Relaxed point defects in SnCaSe2 (I41/amd)

Each is one defect in a periodic cell, named by the atoms that it adds and removes. Nearby atoms may have rearranged, and its site needn't be the most stable one. Unless it was free, the lattice is the bulk crystal's, which may come from another functional.

Sn in place of one Se atom (Ca24Se47Sn25, charge -2), loosely relaxed in r2SCAN+rVV10:
96
Lattice="0 11.9159 0 11.9159 5.9579 0 2.979 -2.979 -17.8999" pbc="T T T"
Ca 5.942 0 -17.888
Sn 8.929 2.974 -17.894
Se 11.862 2.97 -17.893
Ca 5.944 5.964 -17.882
Se 6.015 8.939 -17.875
Sn 8.931 8.933 -17.895
Se 11.929 8.925 -17.859
Ca 11.93 11.909 -17.891
Sn 2.983 2.973 -17.808
Se 5.948 2.982 -17.84
Sn 2.98 8.936 -17.749
Sn 2.981 -0.116 -14.904
Se 5.992 0.033 -14.926
Se 2.979 2.979 -14.924
Ca 5.917 2.987 -14.893
Se 8.877 2.964 -14.911
Ca 11.819 2.976 -14.9
Se 5.994 5.949 -14.92
Sn 8.937 5.958 -14.908
Se 11.881 5.963 -14.944
Sn 2.979 6.079 -14.903
Sn 2.981 8.937 -14.939
Ca 6.059 8.937 -14.893
Se 9.002 8.945 -14.911
Ca 11.96 8.926 -14.902
Sn 8.936 11.916 -14.905
Se 11.886 11.881 -14.931
Sn 2.971 8.939 -12.122
Ca 5.95 -0.002 -11.972
Sn 2.977 2.98 -12.029
Sn 8.94 2.979 -11.951
Ca 11.929 5.945 -11.998
Ca 5.948 5.971 -11.965
Se 8.934 5.958 -11.957
Ca 11.93 11.915 -11.975
Se 2.984 0.021 -11.926
Se 5.953 2.987 -11.925
Se 11.863 2.972 -11.914
Se 2.981 5.955 -11.901
Se 6.024 8.94 -11.905
Sn 8.933 8.936 -11.949
Se 11.937 8.931 -11.938
Se 8.938 11.917 -11.94
Se 11.911 5.955 -9.078
Sn 2.959 -0.028 -8.993
Ca 5.941 2.98 -8.957
Sn 2.973 5.995 -8.987
Se 5.96 5.96 -9.012
Sn 8.955 5.958 -8.964
Ca 5.933 8.939 -8.952
Ca 11.932 8.928 -8.964
Se 5.961 11.918 -9.016
Sn 8.941 11.915 -8.961
Se 11.91 11.913 -9.025
Ca 11.94 14.897 -8.953
Se 2.978 2.973 -8.893
Se 8.935 2.976 -8.888
Se 8.938 8.936 -8.889
Se 2.978 8.929 -8.778
Ca 2.977 2.978 -5.96
Se 5.959 2.977 -5.969
Sn 5.958 5.958 -5.956
Se 8.926 5.955 -5.989
Se 5.967 8.935 -5.958
Ca 8.941 8.934 -5.954
Se 11.915 8.937 -5.973
Se 2.99 11.922 -5.957
Sn 5.945 11.915 -5.956
Se 8.937 11.913 -5.966
Ca 8.936 14.892 -5.951
Se 11.905 14.889 -5.957
Se 2.978 5.952 -5.93
Sn 11.923 5.952 -5.924
Ca 2.974 8.937 -5.904
Sn 11.925 11.913 -5.936
Se 11.913 5.955 -3.09
Se 2.982 2.979 -2.983
Ca 5.956 2.977 -3.002
Sn 2.967 5.957 -2.991
Se 5.959 5.955 -2.995
Sn 8.952 5.953 -2.978
Se 2.981 8.937 -2.955
Ca 5.958 8.936 -2.998
Se 8.936 8.934 -2.986
Ca 11.919 8.928 -3.004
Sn 2.959 11.92 -2.985
Se 5.958 11.915 -2.997
Sn 8.945 11.911 -2.982
Se 11.913 11.913 -2.999
Se 8.931 14.891 -2.982
Ca 11.913 14.898 -2.993
Se 5.957 2.978 -0.065
Se 5.96 8.935 -0.068
Se 11.916 8.944 -0.087
Se 11.916 14.869 -0.076
Ca 8.954 8.924 0

Sn in place of one Se atom (Ca24Se47Sn25, charge -1, atomic moments summing to 0.6 μB), loosely relaxed in r2SCAN+rVV10:
96
Lattice="0 11.9159 0 11.9159 5.9579 0 2.979 -2.979 -17.8999" pbc="T T T"
Sn 2.981 2.971 -17.882
Se 11.865 2.969 -17.883
Ca 5.952 5.965 -17.883
Se 6.004 8.941 -17.879
Se 11.93 8.924 -17.853
Se 5.939 2.984 -17.846
Sn 2.978 8.934 -17.796
Sn 3.03 -0.073 -14.894
Se 5.985 0.049 -14.922
Se 2.98 2.978 -14.91
Ca 5.94 3.008 -14.895
Se 8.883 2.964 -14.914
Ca 11.801 2.965 -14.899
Se 11.896 5.945 -14.942
Sn 2.921 6.036 -14.9
Se 5.979 5.969 -14.92
Sn 8.937 5.957 -14.907
Sn 2.988 8.937 -14.949
Ca 6.084 8.949 -14.897
Se 8.998 8.944 -14.914
Ca 11.938 8.907 -14.897
Sn 8.936 11.917 -14.904
Se 11.889 11.865 -14.927
Sn 2.972 8.94 -12.094
Se 2.989 0.019 -11.973
Ca 5.96 0.003 -11.958
Ca 11.923 5.945 -11.996
Se 2.975 5.952 -11.951
Ca 5.953 5.971 -11.964
Se 8.934 5.959 -11.959
Ca 11.919 11.912 -11.958
Sn 2.977 2.982 -11.947
Se 5.946 2.988 -11.928
Sn 8.935 2.981 -11.935
Se 11.867 2.97 -11.919
Se 6.018 8.944 -11.915
Sn 8.94 8.934 -11.934
Se 11.94 8.931 -11.932
Se 8.939 11.917 -11.946
Se 11.919 5.954 -9.077
Sn 2.963 -0.029 -8.955
Ca 5.948 2.982 -8.955
Sn 2.976 5.995 -8.95
Se 5.961 5.962 -9.015
Sn 8.955 5.958 -8.957
Ca 11.926 8.925 -8.957
Se 5.962 11.919 -9.012
Sn 8.937 11.916 -8.953
Se 11.916 11.912 -9.013
Se 2.978 2.97 -8.897
Se 8.936 2.976 -8.893
Ca 5.939 8.939 -8.95
Se 8.939 8.935 -8.893
Ca 11.935 14.897 -8.95
Se 2.978 8.926 -8.796
Se 2.987 0.005 -5.977
Ca 2.977 2.977 -5.956
Se 5.959 2.977 -5.971
Se 2.977 5.95 -5.95
Sn 5.964 5.959 -5.96
Se 8.926 5.955 -5.989
Se 5.965 8.935 -5.961
Se 11.915 8.936 -5.972
Sn 5.95 11.913 -5.959
Se 8.937 11.913 -5.969
Ca 8.938 14.893 -5.95
Se 11.907 14.887 -5.959
Sn 11.918 5.951 -5.933
Ca 2.975 8.936 -5.908
Ca 8.939 8.933 -5.95
Sn 11.92 11.913 -5.947
Se 11.918 5.957 -3.089
Se 2.98 2.979 -2.981
Ca 5.957 2.978 -3.004
Sn 2.972 5.958 -2.992
Se 5.958 5.955 -2.996
Sn 8.947 5.953 -2.986
Se 2.975 8.937 -2.952
Ca 5.959 8.936 -3
Se 8.94 8.933 -2.979
Ca 11.919 8.93 -3.003
Sn 2.966 11.919 -2.988
Se 5.962 11.915 -2.997
Sn 8.94 11.91 -2.989
Se 11.917 11.914 -2.992
Se 8.933 14.89 -2.98
Ca 11.911 14.898 -2.997
Se 5.955 2.979 -0.059
Se 5.959 8.937 -0.063
Se 11.918 8.95 -0.055
Ca 2.973 2.982 0.001
Sn 5.949 5.956 -0.008
Ca 8.944 8.924 0
Sn 5.957 11.91 -0.01
Ca 8.937 14.886 -0.002
Se 11.911 14.872 -0.047
